Relaxed structures: P-6m2 WN(0001) on Pmn21 Cu3PSe4(010)

14 cells of WN(0001) on 2 of Cu3PSe4(010), with [41-50] along [100]; the film is strained by +1.5% and −2.5% in the plane and +0.5% along its normal. The learned potential PET-MAD placed the film on the substrate, for up to three pairs of terminations. DFT then relaxed up to 6 Å on each side of the interface, with the rest of the substrate held and the rest of the film rigid, and the same atoms of each slab alone.

The interface (48 Cu, 56 N, 16 P, 64 Se and 56 W atoms), relaxed in r2SCAN+rVV10:
240
Lattice="0 7.6379 0 -12.713 0 0 0 0 50.4" pbc="T T F"
Se -7.018 2.011 6.835
Se -0.661 2.011 6.835
Se -7.027 5.642 6.843
Se -0.671 5.642 6.843
Se -10.398 3.816 7.736
Se -4.042 3.816 7.736
Cu -9.119 1.846 7.764
Cu -2.763 1.846 7.764
Cu -9.131 5.785 7.764
Cu -2.774 5.785 7.764
P -12.667 3.826 7.971
P -6.31 3.826 7.971
Cu -6.596 0.007 8.128
Cu -0.239 0.007 8.128
Se -10.415 -0.001 8.329
Se -4.058 -0.001 8.329
Cu -9.511 3.82 9.988
Cu -3.155 3.82 9.988
Se -7.106 3.821 10.108
Se -0.749 3.821 10.108
P -9.52 0.001 10.387
Se -7.252 0 10.422
P -3.164 0.001 10.387
Se -0.895 0 10.422
Cu -12.626 1.963 11.317
Cu -6.269 1.963 11.317
Cu -12.626 5.675 11.321
Cu -6.27 5.675 11.321
Se -10.257 1.857 11.41
Se -3.9 1.857 11.41
Se -10.257 5.781 11.41
Se -3.9 5.781 11.41
Se -7.079 1.962 13.568
Se -0.722 1.962 13.568
Se -7.079 5.676 13.568
Se -0.722 5.676 13.568
Cu -9.443 1.874 13.667
Cu -3.087 1.874 13.667
Cu -9.443 5.764 13.667
Cu -3.087 5.764 13.667
Se -10.425 3.819 14.613
Se -4.069 3.819 14.613
P -12.692 3.819 14.658
P -6.335 3.819 14.658
Cu -12.712 0 14.792
Cu -6.355 0 14.792
Se -10.313 0 14.85
Se -3.957 0 14.85
Cu -9.533 3.819 16.824
Se -7.135 3.819 16.766
Cu -3.177 3.819 16.824
Se -0.778 3.819 16.766
P -9.513 0 16.958
Se -7.247 0 17.004
P -3.157 0 16.958
Se -0.891 0 17.004
Cu -12.622 1.945 17.949
Cu -6.265 1.945 17.949
Cu -12.622 5.693 17.949
Cu -6.265 5.693 17.949
Se -10.257 1.857 18.049
Se -3.9 1.857 18.049
Se -10.257 5.781 18.049
Se -3.9 5.781 18.049
Se -7.079 1.962 20.207
Se -0.722 1.962 20.207
Se -7.079 5.676 20.207
Se -0.722 5.676 20.207
Cu -9.443 1.874 20.306
Cu -3.087 1.874 20.306
Cu -9.443 5.764 20.306
Cu -3.087 5.764 20.306
P -12.692 3.819 21.297
Se -10.425 3.819 21.252
P -6.335 3.819 21.297
Se -4.069 3.819 21.252
Cu -12.712 0 21.431
Cu -6.355 0 21.431
Se -10.313 0 21.489
Se -3.957 0 21.489
Se -7.135 3.819 23.405
Se -0.778 3.819 23.405
Cu -9.533 3.819 23.463
Cu -3.177 3.819 23.463
P -9.513 0 23.597
Se -7.247 0 23.643
P -3.157 0 23.597
Se -0.891 0 23.643
Cu -12.622 1.945 24.588
Cu -6.265 1.945 24.588
Cu -12.622 5.693 24.588
Cu -6.265 5.693 24.588
Se -10.257 1.857 24.688
Se -3.9 1.857 24.688
Se -10.257 5.781 24.688
Se -3.9 5.781 24.688
Se -7.03 1.992 26.827
Cu -2.923 5.544 26.847
Se -7.062 5.667 26.832
Cu -9.391 2.031 26.928
Se -0.601 1.968 26.905
Cu -2.991 2.104 26.935
Se -0.58 5.682 26.899
Cu -9.44 5.691 27.001
Cu -6.039 0.009 27.744
Se -3.677 7.603 27.76
P -12.601 3.83 28.019
P -6.329 3.824 27.986
Cu -12.468 0.014 28.139
Se -10.076 0.086 28.088
Se -4.044 3.906 28.135
Se -10.329 3.816 28.209
Cu -3.105 2.408 29.749
P -3.175 0.174 29.949
Cu -9.053 5.152 29.897
Se -6.712 7.553 30.03
Se -0.989 3.643 30.124
Se -7.174 3.688 30.11
P -9.023 7.385 30.129
Se -0.931 7.512 30.227
Cu -0.63 1.835 31.626
Cu -1.034 5.498 31.632
Cu -7.049 5.729 31.572
Cu -7.758 1.323 31.654
Se -4.763 1.887 31.844
Se -10.53 2.467 31.768
Se -3.832 5.003 31.796
Se -11.044 5.886 31.85
W -6.327 2.507 33.749
W -3.564 3.15 33.669
W -0.824 3.613 33.703
W -10.774 4.145 33.686
W -5.385 5.319 33.739
W -7.19 7.368 33.724
W -4.417 0.413 33.799
W -1.682 0.922 33.766
W -11.724 1.471 33.76
W -9.014 1.986 33.751
W -8.02 4.731 33.757
W -2.604 5.841 33.798
W -12.629 6.34 33.809
W -9.89 6.882 33.823
N -2.018 2.533 35.116
N -0.204 0.328 35.232
N -7.462 1.422 35.225
N -4.714 1.971 35.215
N -11.998 3.049 35.164
N -9.295 3.607 35.208
N -6.546 4.148 35.182
N -3.826 4.702 35.237
N -1.095 5.244 35.246
N -8.338 6.335 35.214
N -5.633 6.88 35.198
N -2.914 7.422 35.238
N -10.175 0.863 35.253
N -11.084 5.779 35.259
W -1.728 0.924 36.617
W -11.708 1.41 36.635
W -8.974 1.989 36.633
W -6.253 2.517 36.623
W -3.507 3.071 36.6
W -0.818 3.575 36.583
W -10.814 4.183 36.615
W -8.076 4.675 36.619
W -5.359 5.247 36.623
W -7.14 7.457 36.614
W -4.444 0.321 36.653
W -2.627 5.784 36.657
W -12.609 6.342 36.657
W -9.89 6.872 36.655
N -0.208 0.337 38.078
N -10.177 0.877 38.076
N -7.457 1.419 38.083
N -4.734 1.968 38.085
N -2.007 2.515 38.08
N -12.011 3.051 38.064
N -9.286 3.608 38.081
N -6.548 4.15 38.064
N -3.833 4.688 38.088
N -1.094 5.226 38.088
N -11.093 5.787 38.097
N -8.363 6.326 38.067
N -5.641 6.871 38.087
N -2.91 7.425 38.076
W -4.453 0.348 39.519
W -1.728 0.893 39.519
W -11.717 1.439 39.519
W -8.993 1.985 39.519
W -6.269 2.53 39.519
W -3.545 3.076 39.519
W -0.82 3.621 39.519
W -10.809 4.167 39.519
W -8.085 4.712 39.519
W -5.361 5.258 39.519
W -2.637 5.804 39.519
W -12.625 6.349 39.519
W -9.901 6.895 39.519
W -7.177 7.44 39.519
N -0.203 0.329 40.893
N -10.191 0.875 40.893
N -7.467 1.42 40.893
N -4.743 1.966 40.893
N -2.019 2.511 40.893
N -12.008 3.057 40.893
N -9.283 3.603 40.893
N -6.559 4.148 40.893
N -3.835 4.694 40.893
N -1.111 5.239 40.893
N -11.1 5.785 40.893
N -8.375 6.33 40.893
N -5.651 6.876 40.893
N -2.927 7.422 40.893
W -4.431 0.31 42.429
W -1.707 0.856 42.429
W -11.695 1.401 42.429
W -8.971 1.947 42.429
W -6.247 2.493 42.429
W -3.523 3.038 42.429
W -0.799 3.584 42.429
W -10.787 4.129 42.429
W -8.063 4.675 42.429
W -5.339 5.22 42.429
W -2.615 5.766 42.429
W -12.604 6.311 42.429
W -9.879 6.857 42.429
W -7.155 7.403 42.429
N -0.176 0.285 43.562
N -10.165 0.831 43.562
N -7.441 1.376 43.562
N -4.716 1.922 43.562
N -1.992 2.467 43.562
N -11.981 3.013 43.562
N -9.257 3.558 43.562
N -6.533 4.104 43.562
N -3.808 4.65 43.562
N -1.084 5.195 43.562
N -11.073 5.741 43.562
N -8.349 6.286 43.562
N -5.625 6.832 43.562
N -2.9 7.377 43.562

The strained slab of P-6m2 WN(0001) alone (56 N and 56 W atoms), relaxed in r2SCAN+rVV10:
112
Lattice="0 7.6379 0 -12.713 0 0 0 0 23.04" pbc="T T F"
W -4.364 0.374 6.605
W -1.64 0.919 6.605
W -11.629 1.465 6.605
W -8.905 2.01 6.605
W -6.181 2.556 6.605
W -3.456 3.102 6.605
W -0.732 3.647 6.605
W -10.721 4.193 6.605
W -7.997 4.738 6.605
W -5.272 5.284 6.605
W -2.548 5.829 6.605
W -12.537 6.375 6.605
W -9.813 6.921 6.605
W -7.089 7.466 6.605
N -0.1 0.326 8.032
N -10.089 0.872 8.032
N -7.365 1.417 8.032
N -4.64 1.963 8.032
N -1.916 2.508 8.032
N -11.905 3.054 8.032
N -9.181 3.6 8.032
N -6.456 4.145 8.032
N -3.732 4.691 8.032
N -1.008 5.236 8.032
N -10.997 5.782 8.032
N -8.273 6.327 8.032
N -5.548 6.873 8.032
N -2.824 7.419 8.032
W -4.357 0.343 9.45
W -1.633 0.889 9.45
W -11.622 1.434 9.45
W -8.898 1.98 9.45
W -6.173 2.525 9.45
W -3.449 3.071 9.45
W -0.725 3.616 9.45
W -10.714 4.162 9.45
W -7.99 4.707 9.45
W -5.266 5.253 9.45
W -2.541 5.798 9.45
W -12.53 6.344 9.45
W -9.806 6.89 9.45
W -7.082 7.435 9.45
N -0.121 0.332 10.91
N -10.109 0.878 10.91
N -7.385 1.423 10.91
N -4.661 1.969 10.91
N -1.937 2.514 10.91
N -11.925 3.06 10.91
N -9.201 3.605 10.91
N -6.477 4.151 10.91
N -3.753 4.696 10.91
N -1.028 5.242 10.91
N -11.017 5.788 10.91
N -8.293 6.333 10.91
N -5.569 6.879 10.91
N -2.845 7.424 10.91
W -4.377 0.355 12.347
W -1.653 0.9 12.347
W -11.642 1.446 12.347
W -8.917 1.991 12.347
W -6.193 2.537 12.347
W -3.469 3.083 12.347
W -0.745 3.628 12.347
W -10.733 4.174 12.347
W -8.009 4.719 12.347
W -5.285 5.265 12.347
W -2.561 5.81 12.347
W -12.55 6.356 12.347
W -9.826 6.902 12.347
W -7.101 7.447 12.347
N -0.127 0.336 13.721
N -10.116 0.882 13.721
N -7.392 1.427 13.721
N -4.668 1.973 13.721
N -1.943 2.518 13.721
N -11.932 3.064 13.721
N -9.208 3.609 13.721
N -6.484 4.155 13.721
N -3.759 4.701 13.721
N -1.035 5.246 13.721
N -11.024 5.792 13.721
N -8.3 6.337 13.721
N -5.576 6.883 13.721
N -2.851 7.428 13.721
W -4.355 0.317 15.257
W -1.631 0.863 15.257
W -11.62 1.408 15.257
W -8.896 1.954 15.257
W -6.172 2.499 15.257
W -3.447 3.045 15.257
W -0.723 3.591 15.257
W -10.712 4.136 15.257
W -7.988 4.682 15.257
W -5.263 5.227 15.257
W -2.539 5.773 15.257
W -12.528 6.318 15.257
W -9.804 6.864 15.257
W -7.08 7.409 15.257
N -0.101 0.292 16.39
N -10.089 0.838 16.39
N -7.365 1.383 16.39
N -4.641 1.929 16.39
N -1.917 2.474 16.39
N -11.905 3.02 16.39
N -9.181 3.565 16.39
N -6.457 4.111 16.39
N -3.733 4.656 16.39
N -1.009 5.202 16.39
N -10.997 5.748 16.39
N -8.273 6.293 16.39
N -5.549 6.839 16.39
N -2.825 7.384 16.39
